Relaxed point defects in Sr4Ti3O10 (I4/mmm)

Each is one defect in a periodic cell, named by the atoms that it adds and removes. Nearby atoms may have rearranged, and its site needn't be the most stable one. Unless it was free, the lattice is the bulk crystal's, which may come from another functional.

Cs in place of one Sr atom (CsO50Sr19Ti15, charge +1), loosely relaxed in r2SCAN:
85
Lattice="7.8094 3.9047 0 3.9047 -7.8094 0 1.9524 1.9524 -14.0727" pbc="T T T"
O 5.851 3.891 -14.059
O 9.751 3.902 -14.065
O 3.912 -1.968 -14.035
O 7.81 -1.962 -13.986
O 5.859 -0.04 -13.964
O 9.764 0 -13.998
O 3.902 1.918 -14.042
O 7.803 1.931 -14.032
Sr 7.85 -3.897 -12.214
Sr 3.941 -0.047 -12.22
Sr 7.824 0.005 -12.179
Sr 11.68 0.004 -12.214
Sr 7.753 3.866 -12.231
O 5.845 -5.859 -12.118
O 9.81 -1.979 -12.088
O 5.83 1.981 -12.091
O 9.77 2.064 -12.062
O 5.836 -2.192 -12.015
Ti 5.849 -5.981 -10.326
O 7.826 -1.956 -10.159
Ti 9.789 -1.935 -10.185
O 5.879 -0.013 -10.24
O 9.756 0.018 -10.209
Ti 9.743 1.944 -10.156
Ti 5.825 1.974 -10.189
O 7.794 1.969 -10.18
O 9.759 -3.909 -10.148
O 11.739 -1.979 -10.134
O 3.893 -1.931 -10.109
Ti 5.878 -1.864 -10.126
O 3.884 1.897 -10.142
O 5.869 -3.985 -9.923
O 9.753 3.945 -9.902
O 5.866 -4.791 -8.643
Sr 4.029 -0.062 -8.359
Sr 7.813 0.029 -8.361
Sr 7.702 3.785 -8.369
Sr 3.684 -3.797 -8.33
Sr 8.017 -3.759 -8.325
O 5.89 -1.851 -8.181
O 9.798 -1.906 -8.173
O 5.853 1.917 -8.181
O 9.681 1.914 -8.153
Cs 5.855 -5.913 -6.179
O 3.754 -3.784 -5.865
O 7.966 -3.796 -5.862
O 4.034 -0.159 -5.876
O 7.808 -0.023 -5.863
O 7.639 3.77 -5.891
Sr 5.877 -1.971 -5.692
Sr 9.754 -1.934 -5.671
Sr 5.855 1.914 -5.678
Sr 9.726 1.928 -5.675
Ti 3.916 -3.911 -3.99
Ti 7.813 -3.926 -3.983
Ti 3.891 -0.028 -3.99
Ti 7.794 3.899 -4.011
O 3.868 -5.87 -3.908
O 5.853 -3.898 -3.932
O 1.946 -0.055 -3.926
O 5.857 -0.03 -3.852
Ti 7.802 -0.016 -3.942
O 3.931 1.932 -3.893
O 7.787 1.928 -3.87
O 9.755 -3.92 -3.8
O 3.901 -1.97 -3.828
O 7.813 -1.959 -3.85
O 9.749 -0.005 -3.832
Sr 5.864 -5.875 -2.038
Sr 1.956 -1.98 -1.979
Sr 5.853 -1.969 -1.965
Sr 9.755 -1.959 -1.975
Sr 5.846 1.928 -1.978
O 7.854 3.883 -1.97
O 3.936 -3.923 -1.913
O 7.747 -3.906 -1.92
O 3.886 -0.032 -1.918
O 7.801 -0.014 -1.904
Ti 7.818 3.89 -0.127
O 3.915 -5.891 -0.024
Ti 3.922 -3.949 -0.046
Ti 7.812 -3.916 -0.048
O 9.765 -3.914 -0.024
Ti 3.894 -0.024 -0.044
Ti 7.806 0.002 -0.035

Cs in place of one Sr atom (CsO50Sr19Ti15, atomic moments summing to 0.9 μB), loosely relaxed in r2SCAN:
85
Lattice="7.8094 3.9047 0 3.9047 -7.8094 0 1.9524 1.9524 -14.0727" pbc="T T T"
O 7.809 1.947 -14.065
O 5.857 3.905 -14.068
O 5.857 -3.916 -14.027
O 3.903 -1.96 -14.046
O 7.804 -1.954 -14.039
O 5.848 -0.014 -14.039
O 9.755 0.009 -13.992
O 3.907 1.95 -14.034
O 5.822 -5.924 -12.152
Sr 7.842 -3.895 -12.195
Sr 3.933 -0.025 -12.199
Sr 7.817 0.001 -12.171
Sr 11.705 0.005 -12.192
Sr 7.787 3.886 -12.197
O 5.846 -1.985 -12.081
O 9.758 -1.971 -12.103
O 5.885 1.971 -12.108
O 9.752 2.074 -12.082
Ti 5.866 -5.907 -10.298
O 5.852 -3.89 -10.279
O 11.701 -1.962 -10.191
O 7.81 -1.926 -10.152
Ti 9.792 -1.94 -10.165
O 5.875 0.01 -10.174
O 9.761 0.032 -10.204
O 3.902 1.919 -10.231
Ti 5.846 1.96 -10.175
O 7.799 1.986 -10.15
O 9.738 -3.898 -10.149
O 3.889 -1.901 -10.138
Ti 5.886 -1.907 -10.15
Ti 9.762 1.959 -10.133
O 9.745 3.961 -9.957
O 5.873 -5.265 -8.46
Sr 3.837 -3.83 -8.378
Sr 7.89 -3.824 -8.372
Sr 4 -0.04 -8.369
Sr 7.835 0.016 -8.369
Sr 7.71 3.843 -8.374
O 5.858 -1.964 -8.197
O 9.797 -1.91 -8.182
O 5.816 1.937 -8.182
O 9.718 1.932 -8.16
Cs 5.855 -5.954 -5.996
O 3.781 -3.768 -5.868
O 7.961 -3.798 -5.862
O 4.044 -0.171 -5.863
O 7.798 -0.002 -5.874
O 7.634 3.747 -5.87
Sr 5.87 -1.974 -5.688
Sr 9.746 -1.943 -5.687
Sr 5.845 1.908 -5.68
Sr 9.734 1.916 -5.678
Ti 3.905 -3.919 -3.983
Ti 7.811 -3.929 -3.97
Ti 3.898 -0.043 -3.96
Ti 7.784 3.884 -3.973
O 3.848 -5.867 -3.909
O 5.855 -3.885 -3.903
O 7.824 -1.954 -3.873
O 1.948 -0.09 -3.893
Ti 7.8 -0.021 -3.931
O 9.749 0.01 -3.855
O 3.947 1.935 -3.873
O 9.756 -3.922 -3.795
O 3.912 -1.972 -3.807
O 5.863 -0.039 -3.843
O 7.774 1.931 -3.836
Sr 5.867 -5.876 -2.006
Sr 1.952 -1.977 -1.958
Sr 9.757 -1.965 -1.959
Sr 5.847 1.925 -1.953
O 3.91 -3.949 -1.923
O 7.763 -3.881 -1.924
Sr 5.859 -1.972 -1.948
O 3.887 -0.003 -1.925
O 7.816 -0.043 -1.919
O 7.853 3.941 -1.949
O 7.803 1.956 -0.05
Ti 7.821 3.889 -0.079
Ti 3.92 -3.935 -0.04
Ti 7.814 -3.916 -0.03
O 9.758 -3.899 -0.023
Ti 3.908 -0.017 -0.029
Ti 7.815 -0.006 -0.02

Cs in place of one Sr atom (CsO100Sr39Ti30, charge -1), relaxed in r2SCAN:
170
Lattice="11.7141 -3.9047 0 -3.9047 -11.7141 0 1.9524 1.9524 -14.0727" pbc="T T T"
O 7.809 -9.76 -14.068
O 5.861 -7.808 -14.07
O 7.813 -5.855 -14.066
O 5.859 -3.907 -14.066
O 9.761 -3.902 -14.07
Sr 3.903 -11.713 -12.159
Sr 7.805 -11.707 -12.178
O -1.951 -9.758 -12.201
Sr 0.008 -7.802 -12.183
Sr 3.904 -7.809 -12.157
Sr 7.811 -7.809 -12.157
Sr 0.002 -3.906 -12.161
Sr 3.905 -3.906 -12.156
Sr 7.812 -3.904 -12.153
Sr 11.71 -3.909 -12.176
Sr 3.912 -0.004 -12.178
O 1.977 -9.76 -12.135
O 5.853 -9.762 -12.119
O 9.766 -9.731 -12.136
O 1.952 -5.855 -12.124
O 5.86 -5.858 -12.119
O 9.766 -5.858 -12.12
O 1.954 -1.979 -12.13
O 5.861 -1.953 -12.12
O 9.732 -1.95 -12.132
O 7.795 -13.665 -10.259
O 9.763 -11.696 -10.26
O 0.015 -9.761 -10.256
O 1.953 -0.014 -10.253
O 1.956 -11.714 -10.167
O 5.856 -11.712 -10.164
Ti -1.951 -9.76 -10.247
Ti 1.942 -9.759 -10.157
O 3.9 -9.76 -10.163
O 7.807 -9.759 -10.167
Ti 9.763 -9.77 -10.158
O 1.953 -7.805 -10.167
O 5.855 -7.807 -10.17
O 9.763 -7.813 -10.165
O 0.002 -5.853 -10.167
O 3.908 -5.855 -10.173
O 7.809 -5.86 -10.17
O 11.715 -5.859 -10.164
O 1.955 -3.9 -10.163
O 5.86 -3.905 -10.17
O 9.763 -3.907 -10.165
O 3.909 -1.951 -10.165
O 7.814 -1.952 -10.162
Ti 9.773 -1.951 -10.153
Ti 1.955 -1.942 -10.152
Ti 5.853 -9.76 -10.139
Ti 1.955 -5.851 -10.144
Ti 5.858 -5.857 -10.14
Ti 9.763 -5.862 -10.139
Ti 5.863 -1.952 -10.14
Sr 3.905 -11.712 -8.383
Sr 7.813 -11.715 -8.396
O -1.956 -9.752 -8.419
Sr -0.002 -7.808 -8.396
Sr 3.899 -7.808 -8.384
Sr 7.81 -7.816 -8.385
Sr 0.001 -3.907 -8.383
Sr 3.907 -3.899 -8.384
Sr 7.816 -3.906 -8.385
Sr 11.718 -3.902 -8.396
Sr 3.906 0.004 -8.395
O 1.908 -9.762 -8.19
O 5.847 -9.752 -8.191
O 9.762 -9.804 -8.191
O 5.856 -5.856 -8.185
O 9.753 -5.868 -8.192
O 1.962 -5.847 -8.194
O 5.868 -1.959 -8.192
O 9.805 -1.951 -8.189
O 1.954 -1.911 -8.188
O 0.139 -11.851 -5.878
O 3.909 -11.712 -5.901
O 7.678 -11.575 -5.877
Cs -1.948 -9.76 -5.866
O 3.897 -7.808 -5.902
O 7.809 -7.817 -5.903
O 0.14 -7.676 -5.876
O 11.58 -4.04 -5.884
O 0.001 -3.909 -5.902
O 3.905 -3.896 -5.903
O 7.817 -3.904 -5.905
Sr 5.85 -13.663 -5.699
Sr 1.963 -9.762 -5.698
Sr 5.854 -9.759 -5.702
Sr 9.764 -9.755 -5.698
Sr 1.955 -5.852 -5.703
Sr 5.857 -5.856 -5.703
Sr 9.76 -5.863 -5.703
Sr 1.956 -1.962 -5.698
Sr 5.863 -1.955 -5.702
Ti 0.013 -11.721 -3.963
Ti 7.802 -11.705 -3.962
Ti 0.012 -7.8 -3.962
Ti 11.71 -3.913 -3.973
O 7.732 -13.667 -3.879
O 1.973 -11.732 -3.876
Ti 3.907 -11.714 -3.942
O 5.842 -11.696 -3.873
O 0.082 -9.762 -3.875
O 3.894 -9.756 -3.914
O 7.788 -9.743 -3.873
O 1.971 -7.786 -3.868
Ti 3.9 -7.803 -3.946
O 5.853 -7.8 -3.916
Ti 7.802 -7.816 -3.947
O 9.758 -7.823 -3.916
O -1.951 -7.731 -3.873
O 3.914 -5.852 -3.916
O 7.804 -5.861 -3.919
O 0.019 -5.842 -3.874
Ti 0.001 -3.906 -3.943
O 1.958 -3.892 -3.916
Ti 3.912 -3.897 -3.946
O 5.861 -3.913 -3.92
Ti 7.818 -3.911 -3.948
O 9.746 -3.926 -3.877
O -0.017 -1.971 -3.879
O 3.929 -1.969 -3.87
O 7.824 -1.956 -3.917
O 1.956 -0.079 -3.878
Sr 5.857 -13.661 -1.951
O 0.02 -11.721 -1.957
O 7.802 -11.697 -1.957
Sr -1.946 -9.757 -1.982
O 0.01 -7.805 -1.953
O 3.928 -7.807 -1.951
O 7.807 -7.784 -1.954
O 0.001 -3.912 -1.953
O 3.903 -3.927 -1.954
O 7.782 -3.905 -1.959
O 11.708 -3.914 -1.974
Sr 1.957 -1.954 -1.951
O 3.91 -11.711 -1.949
Sr 1.953 -9.761 -1.944
Sr 5.86 -9.762 -1.938
Sr 9.764 -9.763 -1.946
Sr 1.953 -5.859 -1.939
Sr 5.858 -5.856 -1.939
Sr 9.76 -5.858 -1.947
Sr 5.857 -1.95 -1.941
Ti 11.716 -3.904 -0.057
O 3.901 -13.665 -0.004
O 7.811 -13.66 -0.031
O -1.946 -11.71 -0.032
Ti 0.004 -11.712 -0.025
O 1.958 -11.711 -0.006
Ti 3.903 -11.712 -0.01
Ti 7.811 -11.711 -0.024
O 0.002 -9.76 -0.009
O 7.811 -9.753 -0.014
O -1.95 -7.81 -0.01
Ti 0.002 -7.807 -0.023
O 1.958 -7.81 0.001
Ti 3.908 -7.809 -0.006
Ti 7.81 -7.809 -0.01
O 9.762 -7.806 -0.003
O 0.001 -5.86 -0.007
Ti 0.001 -3.907 -0.014
O 1.955 -3.908 -0.002
Ti 3.908 -3.907 -0.01
O 5.852 -3.906 -0.009
Ti 7.806 -3.904 -0.014
O 9.754 -3.904 -0.024
O 0.003 -1.958 -0.016
O 3.906 -1.956 -0.004

Mg in place of one Ti atom (MgO50Sr20Ti14), loosely relaxed in r2SCAN:
85
Lattice="7.8094 3.9047 0 3.9047 -7.8094 0 1.9524 1.9524 -14.0727" pbc="T T T"
Ti 5.856 -5.85 -14.064
Ti 5.858 -1.989 -14.055
O 7.802 -1.971 -14.067
O 9.766 -0.005 -14.061
O 7.815 1.932 -14.07
O 9.758 3.902 -14.059
O 5.856 -0.038 -13.939
O 5.873 -5.733 -12.208
Sr 7.853 -3.913 -12.169
Sr 3.891 -0.007 -12.152
Sr 11.664 -0.016 -12.154
Sr 7.792 3.891 -12.156
O 5.832 -2.246 -12.071
O 9.738 -2.003 -12.142
Sr 7.833 0.001 -12.147
O 5.866 1.986 -12.14
O 9.796 1.97 -12.121
Mg 5.86 -5.953 -10.276
O 5.889 -0.073 -10.288
O 9.787 -3.945 -10.171
O 7.758 -2.108 -10.165
O 11.659 -1.997 -10.179
Ti 9.818 -1.948 -10.157
O 9.693 -0.05 -10.211
O 3.969 1.872 -10.157
O 7.825 1.914 -10.21
Ti 5.806 1.971 -10.179
O 3.931 -2.084 -10.141
Ti 5.874 -1.903 -10.068
Ti 9.735 1.976 -10.142
O 9.791 3.835 -10.043
O 5.863 -4.161 -9.484
Sr 3.962 -0.02 -8.4
Sr 7.814 0.02 -8.375
Sr 7.769 3.832 -8.421
O 5.857 -5.117 -8.276
Sr 3.707 -3.881 -8.332
Sr 7.999 -3.866 -8.328
O 9.741 -1.959 -8.173
O 5.848 -1.735 -8.156
O 5.923 1.909 -8.191
O 9.725 1.874 -8.165
O 3.875 -3.931 -5.875
O 7.822 -3.913 -5.875
O 7.834 -0.023 -5.897
O 3.852 0.087 -5.93
O 7.856 3.981 -5.931
Sr 5.845 -5.785 -5.697
Sr 5.871 -1.961 -5.714
Sr 9.783 -1.936 -5.689
Sr 5.854 1.959 -5.712
Sr 9.744 1.976 -5.71
O 3.904 -1.93 -3.988
Ti 3.897 0.012 -3.97
O 5.853 0.012 -3.959
Ti 7.81 0.008 -3.967
O 7.808 1.958 -3.975
O 3.913 -5.839 -3.872
Ti 3.895 -3.881 -3.928
O 5.856 -3.903 -3.928
Ti 7.82 -3.892 -3.939
O 9.766 -3.893 -3.93
O 7.806 -1.947 -3.906
O 1.958 0.023 -3.909
O 9.758 0.012 -3.882
O 3.906 1.958 -3.878
Ti 7.816 3.917 -3.931
O 7.795 -3.886 -1.96
O 3.914 -3.806 -1.956
O 3.936 -0.08 -1.963
O 7.79 0.019 -1.962
O 7.802 3.841 -2.007
Sr 5.858 -5.86 -1.944
Sr 1.945 -1.955 -1.932
Sr 5.856 -1.959 -1.937
Sr 9.762 -1.949 -1.94
Sr 5.866 1.952 -1.939
O 3.906 -5.865 -0.172
O 1.965 -0.022 -0.055
Ti 7.812 -3.914 -0.017
O 9.751 -3.916 -0.03
Ti 3.903 -0.024 -0.021
Ti 7.806 0.005 -0.015
O 9.764 -0.011 -0.011
O 3.905 1.933 -0.046

Mg in place of one Ti atom (MgO50Sr20Ti14, charge +2), loosely relaxed in r2SCAN:
85
Lattice="7.8094 3.9047 0 3.9047 -7.8094 0 1.9524 1.9524 -14.0727" pbc="T T T"
O 7.763 -2.109 -14.058
Ti 5.868 -1.885 -14.026
O 11.748 1.801 -14.03
O 9.814 3.794 -13.971
O 5.859 3.864 -14.043
O 5.859 -4.185 -13.485
O 5.868 -5.224 -12.412
Sr 7.791 3.889 -12.173
Sr 7.937 -3.837 -12.091
O 5.864 -1.871 -12.073
O 9.751 -1.919 -12.116
Sr 3.923 0.012 -12.144
Sr 7.807 0.029 -12.136
Sr 11.587 0.049 -12.103
O 5.883 1.911 -12.133
O 9.733 1.867 -12.105
O 9.754 4.006 -10.37
O 9.78 -3.877 -10.189
O 3.899 -1.903 -10.175
O 11.752 -1.892 -10.234
O 3.868 2.001 -10.248
O 7.801 1.994 -10.156
Ti 9.751 2.013 -10.16
Ti 5.861 -1.922 -10.1
O 7.824 -1.924 -10.146
Ti 9.779 -1.913 -10.128
O 5.858 0.038 -10.135
O 9.756 0.037 -10.115
Ti 5.85 1.969 -10.139
Ti 5.856 -5.785 -9.992
O 5.859 -3.859 -10.03
Sr 3.853 -3.822 -8.357
Sr 7.864 -3.847 -8.357
Sr 3.926 0.005 -8.362
Sr 7.805 0.028 -8.374
Sr 7.793 3.914 -8.375
O 5.864 -5.917 -8.178
O 9.811 -1.953 -8.195
O 5.848 -1.867 -8.163
O 5.806 1.994 -8.206
O 9.772 2.074 -8.218
O 3.896 -3.856 -5.88
O 7.761 -3.92 -5.9
O 3.929 -0.07 -5.881
O 7.839 -0.015 -5.898
O 7.8 3.854 -5.929
Sr 5.862 -5.885 -5.695
Sr 5.853 -1.975 -5.694
Sr 9.761 -1.966 -5.718
Sr 5.866 1.947 -5.715
Sr 9.753 1.961 -5.713
O 3.901 -5.872 -4.025
Ti 3.899 -3.94 -3.958
Ti 7.804 -3.924 -3.974
Ti 3.91 -0.029 -3.959
Ti 7.815 -0.01 -3.976
Ti 7.804 3.89 -3.952
O 5.84 -3.937 -3.884
O 9.739 -3.93 -3.94
O 7.814 -1.978 -3.902
O 1.965 -0.027 -3.931
O 5.872 -0.027 -3.916
O 9.768 -0.024 -3.883
O 3.902 1.922 -3.933
O 7.809 1.926 -3.914
O 3.905 -1.992 -3.807
O 7.803 3.969 -2.069
Sr 5.869 -5.885 -1.968
O 7.766 -3.959 -1.971
Sr 1.948 -1.976 -1.965
Sr 5.875 -1.961 -1.957
Sr 9.735 -1.987 -1.969
O 3.948 0.012 -1.963
O 7.832 -0.016 -1.952
Sr 5.841 1.93 -1.965
O 3.885 -4.159 -1.868
Mg 7.812 3.741 -0.167
O 9.7 -3.984 -0.066
O 3.937 -2.026 -0.063
O 2.019 -0.097 -0.07
Ti 7.851 -3.897 -0.03
O 7.749 -2.012 -0.031
Ti 3.857 0.036 -0.026
O 5.872 -0.042 -0.015
Ti 7.788 0.002 -0.025

Mg in place of one Ti atom (MgO50Sr20Ti14, charge +1, atomic moments summing to 0.9 μB), loosely relaxed in r2SCAN:
85
Lattice="7.8094 3.9047 0 3.9047 -7.8094 0 1.9524 1.9524 -14.0727" pbc="T T T"
O 7.767 -2.106 -14.051
Ti 5.869 -1.89 -14.027
O 11.745 1.806 -14.026
O 9.805 3.796 -13.972
O 5.855 3.862 -14.034
O 5.862 -4.178 -13.509
O 5.868 -5.224 -12.41
Sr 3.924 0.007 -12.156
Sr 7.789 3.884 -12.182
Sr 7.93 -3.832 -12.1
O 5.863 -1.862 -12.064
O 9.757 -1.915 -12.108
Sr 7.813 0.025 -12.148
Sr 11.592 0.05 -12.113
O 5.875 1.901 -12.129
O 9.733 1.862 -12.097
O 9.754 4.009 -10.376
O 9.78 -3.875 -10.196
O 3.898 -1.903 -10.169
O 11.753 -1.887 -10.226
O 3.867 2.006 -10.241
O 7.8 1.993 -10.153
Ti 9.749 2.011 -10.17
Ti 5.86 -1.919 -10.105
O 7.824 -1.922 -10.141
Ti 9.78 -1.913 -10.135
O 5.857 0.043 -10.123
O 9.756 0.038 -10.101
Ti 5.851 1.968 -10.14
Ti 5.858 -5.784 -9.992
O 5.858 -3.859 -10.016
Sr 3.852 -3.813 -8.351
Sr 7.873 -3.842 -8.357
Sr 3.93 -0.003 -8.36
Sr 7.801 0.03 -8.37
Sr 7.785 3.909 -8.375
O 5.863 -5.927 -8.176
O 9.811 -1.954 -8.191
O 5.852 -1.866 -8.156
O 5.803 2.001 -8.2
O 9.77 2.082 -8.215
O 3.896 -3.851 -5.883
O 7.758 -3.917 -5.905
O 3.922 -0.075 -5.885
O 7.847 -0.015 -5.899
O 7.805 3.847 -5.934
Sr 5.861 -5.886 -5.697
Sr 5.845 -1.97 -5.698
Sr 9.764 -1.97 -5.719
Sr 5.866 1.949 -5.718
Sr 9.755 1.962 -5.717
O 3.904 -5.872 -4.035
Ti 3.898 -3.94 -3.955
Ti 7.803 -3.923 -3.969
Ti 3.91 -0.028 -3.951
Ti 7.814 -0.009 -3.97
O 5.84 -3.938 -3.893
O 9.738 -3.931 -3.946
O 7.813 -1.979 -3.907
O 1.967 -0.027 -3.933
O 5.874 -0.027 -3.928
O 9.769 -0.025 -3.889
O 3.903 1.922 -3.946
O 7.811 1.925 -3.916
Ti 7.803 3.892 -3.944
O 3.905 -1.995 -3.799
O 7.799 3.974 -2.071
Sr 5.874 -5.886 -1.954
O 7.765 -3.964 -1.976
Sr 1.944 -1.978 -1.954
Sr 9.731 -1.985 -1.96
O 3.959 0.023 -1.971
O 7.829 -0.015 -1.954
Sr 5.841 1.93 -1.957
O 3.887 -4.179 -1.869
Sr 5.877 -1.957 -1.948
Mg 7.812 3.747 -0.164
O 9.698 -3.991 -0.064
O 3.942 -2.03 -0.075
O 2.021 -0.111 -0.078
Ti 7.85 -3.898 -0.028
O 7.756 -2.012 -0.038
Ti 3.855 0.034 -0.026
O 5.871 -0.046 -0.007
Ti 7.786 0.005 -0.026

Mg in place of one Ti atom (MgO100Sr40Ti29, charge -2), loosely relaxed in r2SCAN:
170
Lattice="11.7141 -3.9047 0 -3.9047 -11.7141 0 1.9524 1.9524 -14.0727" pbc="T T T"
O 9.76 -11.702 -14.065
O 0.011 -9.762 -14.066
O 9.761 -7.799 -14.052
O 7.8 -1.953 -14.052
O 11.702 -1.952 -14.065
O 1.952 -0.011 -14.064
O 5.856 -11.711 -14.045
Ti -1.952 -9.761 -13.996
Ti 1.953 -9.763 -14.025
O 3.913 -9.761 -14.05
Ti 5.861 -9.764 -14.02
O 7.813 -9.757 -14.043
Ti 9.763 -9.76 -14.024
O 1.956 -7.813 -14.045
O 5.861 -7.808 -14.038
O 0.002 -5.857 -14.043
Ti 1.949 -5.861 -14.02
O 3.906 -5.861 -14.038
Ti 5.857 -5.856 -14.02
O 7.809 -5.852 -14.037
Ti 9.765 -5.851 -14.02
O 11.712 -5.855 -14.045
O 1.952 -3.913 -14.05
O 5.853 -3.906 -14.038
O 9.758 -3.9 -14.045
Ti 1.951 -1.952 -14.024
O 3.9 -1.956 -14.046
Ti 5.852 -1.949 -14.02
Ti 9.761 -1.949 -14.024
O 5.856 -0.002 -14.044
O -1.954 -9.762 -12.156
Sr 3.904 -11.714 -12.083
Sr 7.832 -11.735 -12.067
O 1.982 -9.765 -12.097
O 5.865 -9.761 -12.085
O 9.763 -9.729 -12.098
Sr -0.022 -7.832 -12.068
Sr 3.901 -7.817 -12.084
Sr 7.817 -7.811 -12.083
O 1.953 -5.866 -12.085
O 5.856 -5.857 -12.081
O 9.762 -5.847 -12.086
Sr 0 -3.904 -12.083
Sr 3.897 -3.901 -12.083
Sr 7.813 -3.896 -12.083
Sr 11.736 -3.88 -12.066
O 1.949 -1.983 -12.098
O 5.847 -1.953 -12.086
O 9.729 -1.948 -12.098
Sr 3.881 0.022 -12.067
O 7.742 -13.667 -10.145
O 1.967 -11.721 -10.122
O 5.841 -11.706 -10.121
O 9.76 -11.647 -10.147
Mg -1.953 -9.761 -10.106
O 0.066 -9.759 -10.145
Ti 1.915 -9.758 -10.082
O 3.925 -9.755 -10.132
Ti 5.85 -9.768 -10.074
Ti 9.758 -9.798 -10.082
O 7.803 -9.742 -10.124
O 1.97 -7.804 -10.123
O 5.857 -7.803 -10.126
O 9.757 -7.788 -10.131
Ti 1.945 -5.85 -10.074
O 3.91 -5.857 -10.126
Ti 5.857 -5.856 -10.082
O 7.804 -5.858 -10.127
Ti 9.77 -5.863 -10.074
O 11.707 -5.872 -10.122
O 0.007 -5.842 -10.122
O 1.957 -3.926 -10.132
O 5.857 -3.91 -10.126
O 9.743 -3.91 -10.124
O 3.91 -1.971 -10.124
O 7.788 -1.958 -10.132
Ti 9.798 -1.955 -10.081
Ti 1.955 -1.915 -10.081
Ti 5.863 -1.944 -10.074
O 1.954 -0.067 -10.145
Sr 7.875 -11.779 -8.343
Sr 3.905 -11.713 -8.343
Sr -0.068 -7.874 -8.342
Sr 3.898 -7.815 -8.343
Sr 7.815 -7.816 -8.343
Sr 0.001 -3.905 -8.344
Sr 3.895 -3.897 -8.343
Sr 7.817 -3.898 -8.343
Sr 11.78 -3.841 -8.341
Sr 3.842 0.066 -8.343
O 1.979 -9.761 -8.127
O 5.855 -9.747 -8.133
O 9.76 -9.735 -8.127
O 1.965 -5.857 -8.132
O 5.855 -5.855 -8.134
O 9.747 -5.859 -8.133
O 1.954 -1.978 -8.127
O 5.857 -1.966 -8.133
O 9.734 -1.952 -8.128
O -1.953 -9.761 -8.022
O 0.019 -11.728 -5.853
O 3.909 -11.71 -5.86
O 7.796 -11.696 -5.853
O 0.017 -7.798 -5.851
O 3.905 -7.808 -5.859
O 7.805 -7.806 -5.862
O -0.003 -3.911 -5.862
O 3.904 -3.907 -5.862
O 7.804 -3.904 -5.865
O 11.704 -3.92 -5.857
Sr 5.859 -13.672 -5.658
Sr 1.955 -9.762 -5.657
Sr 5.865 -9.763 -5.662
Sr 9.76 -9.76 -5.658
Sr 1.948 -5.86 -5.662
Sr 5.857 -5.855 -5.663
Sr 9.768 -5.847 -5.663
Sr 1.951 -1.952 -5.658
Sr 5.852 -1.949 -5.663
Sr -1.956 -9.765 -5.647
O 7.803 -13.661 -3.873
Ti 0.002 -11.717 -3.903
O 1.959 -11.715 -3.872
Ti 3.907 -11.714 -3.902
O 5.857 -11.712 -3.872
Ti 7.81 -11.711 -3.903
O 0.008 -9.764 -3.87
O 3.906 -9.76 -3.873
O 7.808 -9.754 -3.871
O -1.95 -7.803 -3.869
Ti 0.001 -7.811 -3.902
O 1.956 -7.808 -3.866
Ti 3.906 -7.809 -3.905
O 5.856 -7.806 -3.874
Ti 7.81 -7.806 -3.905
O 9.76 -7.808 -3.877
O 0 -5.859 -3.872
O 3.906 -5.858 -3.874
O 7.807 -5.854 -3.88
Ti -0.001 -3.905 -3.903
O 1.951 -3.907 -3.878
Ti 3.903 -3.904 -3.905
O 5.853 -3.906 -3.88
Ti 7.808 -3.903 -3.906
O 9.754 -3.905 -3.875
Ti 11.713 -3.905 -3.891
O -0.002 -1.959 -3.876
O 3.907 -1.957 -3.871
O 7.809 -1.951 -3.877
O 1.956 -0.007 -3.874
O 11.712 -3.907 -1.951
Sr 5.863 -13.669 -1.883
O 0.014 -11.719 -1.926
O 3.912 -11.711 -1.922
O 7.811 -11.699 -1.926
Sr -1.956 -9.767 -1.882
Sr 1.952 -9.766 -1.882
Sr 5.862 -9.761 -1.884
Sr 9.762 -9.761 -1.884
O 0.003 -7.816 -1.92
O 3.909 -7.809 -1.918
O 7.807 -7.797 -1.925
Sr 1.948 -5.858 -1.884
Sr 5.857 -5.852 -1.884
Sr 9.765 -5.851 -1.883
O -0.003 -3.918 -1.928
O 3.898 -3.91 -1.925
O 7.793 -3.902 -1.93
Sr 5.857 -1.951 -1.885
Sr 1.946 -1.948 -1.883
